Relaxed surfaces of CrO2 (P42/mnm)

Miller indices refer to the conventional cell with roughly a = 4.4 Å, c = 2.9 Å. A slab's termination, or an adsorbate's site, needn't be the most stable one. Unless it was free, the lattice is the bulk crystal's, which may come from another functional.

A (001) slab (16 Cr and 32 O atoms, net moment 32 μB), relaxed in PBEsol:
48
Lattice="6.2118 0 0 0 6.2118 0 0 0 24.3855" pbc="T T F"
O 0.006 3.735 5.989
O 3.111 5.558 5.989
O 0.005 1.084 7.016
O 3.111 1.997 7.016
Cr 3.11 0.316 7.218
Cr 0.007 2.765 7.218
O 1.228 3.196 8.466
O 4.997 3.196 8.465
O 1.889 6.096 8.466
O 4.332 6.096 8.465
Cr 0.004 0.05 8.579
Cr 3.113 3.031 8.579
O 0.003 1.233 9.952
O 3.114 1.847 9.952
Cr 0.007 3.158 10.016
O 3.115 4.289 10.007
O 0.002 5.004 10.007
Cr 3.11 6.135 10.016
O 1.229 3.09 11.44
O 1.888 6.203 11.44
Cr 3.113 3.082 11.455
O 5.008 3.09 11.45
Cr 0.003 6.211 11.455
O 4.32 6.203 11.45
O 0.009 1.211 12.911
O 3.108 1.87 12.911
Cr 0.017 3.095 12.896
O 3.108 4.302 12.901
O 0.009 4.99 12.901
Cr 3.1 6.197 12.896
Cr 3.176 3.092 14.336
O 5.022 3.097 14.345
O 4.307 6.196 14.345
Cr 6.153 6.201 14.336
O 1.251 3.096 14.4
O 1.865 6.196 14.4
Cr 0.068 3.095 15.772
Cr 3.049 6.198 15.772
O 6.114 1.21 15.885
O 3.214 1.871 15.885
O 3.214 4.314 15.886
O 6.114 4.979 15.886
Cr 2.783 3.092 17.133
Cr 0.334 6.201 17.133
O 1.102 3.093 17.336
O 2.015 6.199 17.336
O 3.753 3.093 18.363
O 5.576 6.199 18.363

A (301) slab (16 Cr and 32 O atoms, net moment 32 μB), relaxed in PBEsol:
48
Lattice="4.3924 0 0 0 9.7119 0 0 0 23.6562" pbc="T T F"
O 1.888 3.481 6.19
O 0.309 8.337 6.19
O 3.268 1.295 7.184
O 3.321 6.151 7.184
Cr 2.337 2.666 7.455
Cr 4.252 7.522 7.455
O 0.943 2.257 8.429
O 1.254 7.113 8.429
O 3.148 3.801 8.54
O 3.44 8.657 8.54
Cr 4.311 0.622 8.608
Cr 2.277 5.478 8.608
O 0.9 4.835 9.696
O 1.296 9.691 9.696
O 3.482 1.528 9.941
Cr 0.045 3.17 9.907
O 3.106 6.384 9.941
Cr 2.151 8.026 9.907
O 1.323 2.565 11.079
O 0.873 7.421 11.079
Cr 2.165 0.874 11.172
Cr 0.031 5.73 11.172
O 3.528 4.075 11.267
O 3.061 8.931 11.267
O 0.865 0.266 12.389
O 1.331 5.122 12.389
Cr 2.227 3.467 12.484
Cr 4.361 8.323 12.484
O 3.07 1.776 12.577
O 3.519 6.632 12.577
Cr 4.348 1.171 13.75
O 0.91 2.813 13.716
Cr 2.241 6.027 13.75
O 1.286 7.669 13.716
O 3.096 4.362 13.96
O 3.492 9.218 13.96
Cr 0.081 3.719 15.048
Cr 2.115 8.575 15.048
O 1.244 0.54 15.116
O 0.952 5.396 15.116
O 3.45 2.084 15.227
O 3.139 6.94 15.227
Cr 2.056 1.675 16.201
Cr 0.141 6.531 16.201
O 1.124 3.046 16.472
O 1.072 7.902 16.472
O 2.505 0.86 17.466
O 4.084 5.716 17.466

A (110) slab (8 Cr and 16 O atoms, net moment 16 μB), relaxed in PBEsol:
24
Lattice="2.8873 0 0 0 6.2118 0 0 0 26.0414" pbc="T T F"
O 0 0 7.131
Cr 1.444 0 8.167
O 1.444 1.924 8.241
O 1.444 4.288 8.241
Cr 0 3.106 8.534
O 0 0 9.518
O 0 3.106 10.28
Cr 0 0 11.341
O 1.444 1.224 11.429
O 1.444 4.988 11.429
Cr 1.444 3.106 11.569
O 0 3.106 12.746
O 0 0 13.296
Cr 1.444 0 14.473
O 1.444 1.882 14.613
O 1.444 4.33 14.613
Cr 0 3.106 14.7
O 0 0 15.761
O 0 3.106 16.523
Cr 0 0 17.507
O 1.444 1.182 17.801
O 1.444 5.03 17.801
Cr 1.444 3.106 17.874
O 0 3.106 18.91

A (201) slab (12 Cr and 24 O atoms, net moment 24 μB), relaxed in PBEsol:
36
Lattice="4.3924 0 0 0 7.2553 0 0 0 24.2666" pbc="T T F"
O 1.874 0.512 6.373
O 3.195 5.458 7.015
Cr 2.279 6.771 7.518
O 3.398 2.952 7.993
Cr 4.203 4.474 8.293
O 0.865 6.219 8.342
O 3.051 0.452 8.781
Cr 2.246 2.173 9.118
O 1.256 3.777 9.226
O 3.45 5.235 9.748
Cr 4.392 6.874 9.974
O 0.84 1.304 10.058
O 3.024 2.757 10.636
Cr 2.11 4.418 10.844
O 1.298 6.095 11.018
O 3.502 0.265 11.496
Cr 4.383 1.917 11.678
O 0.811 3.611 11.883
O 3.008 5.04 12.384
Cr 2.187 6.734 12.589
O 1.305 1.13 12.771
O 3.494 2.556 13.248
Cr 4.306 4.232 13.423
O 0.828 5.893 13.631
O 3.037 0.091 14.208
Cr 2.195 1.777 14.293
O 1.253 3.416 14.518
O 3.452 4.874 15.04
Cr 0.05 6.477 15.149
O 0.855 0.943 15.485
O 3.061 2.432 15.924
Cr 2.007 4.177 15.974
O 1.202 5.698 16.274
Cr 0.083 1.879 16.749
O 0.999 3.193 17.252
O 4.071 0.883 17.893

A (102) slab (16 Cr and 32 O atoms, net moment 32 μB), relaxed in PBEsol:
48
Lattice="4.3924 0 0 0 9.2471 0 0 0 25.398" pbc="T T F"
O 1.738 6.889 6.645
O 3.558 8.973 7.007
Cr 2.402 7.922 7.625
O 3.035 2.194 7.828
Cr 4.205 0.962 8.284
O 1.276 8.906 8.54
O 3.441 4.684 8.556
Cr 2.318 3.367 8.959
O 3.064 7.207 9.091
O 0.833 2.186 9.291
Cr 4.264 5.798 9.665
O 3.489 0.519 9.869
O 1.269 4.69 9.986
Cr 2.118 8.481 10.313
O 3.017 3.043 10.585
O 0.811 7.216 10.667
Cr 0 1.783 10.985
O 3.464 5.597 11.255
O 1.298 0.518 11.398
Cr 2.105 4.327 11.674
O 3.012 8.138 11.929
O 0.805 3.071 12.09
Cr 4.369 6.892 12.342
O 3.491 1.423 12.627
O 1.295 5.621 12.771
Cr 2.173 0.153 13.056
O 3.001 3.974 13.308
O 0.816 8.154 13.469
Cr 4.301 2.718 13.724
O 3.494 6.527 14
O 1.268 1.448 14.143
Cr 2.196 5.262 14.413
O 3.007 9.076 14.731
O 0.821 4.002 14.813
Cr 4.314 7.811 15.085
O 3.465 2.355 15.412
O 1.293 6.526 15.529
Cr 2.068 1.247 15.733
O 3.029 4.859 16.107
O 0.868 9.085 16.307
Cr 0.122 3.677 16.439
O 1.245 2.361 16.842
O 3.473 7.386 16.858
Cr 2.009 6.083 17.114
O 0.839 4.851 17.57
Cr 0.206 8.37 17.773
O 1.362 7.318 18.391
O 3.934 0.156 18.753
